Relaxed structures: GeFBr

In GeFBr, every Ge atom was replaced by Sn or Pb. Each began in the structure of GeFBr, and the atoms and the lattice relaxed within its symmetry.

GeFBr (C2/m), relaxed in rev-vdW-DF2 (VASP):
{"group": "C2/m", "cell": {"a": 10.452, "b": 3.856, "c": 7.254, "beta": 102.49}, "sites": [["Br", "4i", 0.1066, 0.5, 0.3018], ["F", "4i", 0.16, 0, 0.958], ["Ge", "4i", 0.2375, 0.5, 0.7884]]}

GeFBr (C2/m), relaxed in optB88-vdW (SIESTA):
{"group": "C2/m", "cell": {"a": 10.426, "b": 3.908, "c": 7.194, "beta": 102.86}, "sites": [["Br", "4i", 0.1043, 0.5, 0.3047], ["F", "4i", 0.1593, 0, 0.9465], ["Ge", "4i", 0.234, 0.5, 0.7867]]}

SnFBr (C2/m), relaxed in rev-vdW-DF2 (VASP):
{"group": "C2/m", "cell": {"a": 10.764, "b": 4.061, "c": 7.472, "beta": 104.72}, "sites": [["Br", "4i", 0.1094, 0.5, 0.2952], ["F", "4i", 0.1671, 0, 0.9395], ["Sn", "4i", 0.2097, 0.5, 0.7755]]}

SnFBr (C2/m), relaxed in optB88-vdW (SIESTA):
{"group": "C2/m", "cell": {"a": 10.709, "b": 4.147, "c": 7.482, "beta": 104.6}, "sites": [["Br", "4i", 0.1064, 0.5, 0.303], ["F", "4i", 0.1654, 0, 0.9318], ["Sn", "4i", 0.2082, 0.5, 0.7749]]}

PbFBr (C2/m), relaxed in rev-vdW-DF2 (VASP):
{"group": "C2/m", "cell": {"a": 10.606, "b": 4.248, "c": 7.488, "beta": 106.15}, "sites": [["Br", "4i", 0.1032, 0.5, 0.3128], ["F", "4i", 0.1654, 0, 0.915], ["Pb", "4i", 0.2032, 0.5, 0.7691]]}

PbFBr (C2/m), relaxed in r2SCAN+rVV10 (VASP):
{"group": "C2/m", "cell": {"a": 10.618, "b": 4.197, "c": 7.425, "beta": 105.8}, "sites": [["Br", "4i", 0.1039, 0.5, 0.3072], ["F", "4i", 0.1666, 0, 0.9197], ["Pb", "4i", 0.2003, 0.5, 0.7691]]}

PbFBr (C2/m), relaxed in optB88-vdW (SIESTA):
{"group": "C2/m", "cell": {"a": 10.687, "b": 4.322, "c": 7.555, "beta": 107.16}, "sites": [["Br", "4i", 0.1012, 0.5, 0.3138], ["F", "4i", 0.1653, 0, 0.9078], ["Pb", "4i", 0.2069, 0.5, 0.769]]}
